Relaxed crystal structures

TbCr4Al8 (I4/mmm), relaxed in r2SCAN:
{"group": "I4/mmm", "cell": {"a": 9.018, "c": 5.19}, "sites": [["Tb", "2a", 0, 0, 0], ["Cr", "8f", 0.25, 0.25, 0.25], ["Al", "8i", 0.3488, 0, 0], ["Al", "8j", 0.2745, 0.5, 0]]}
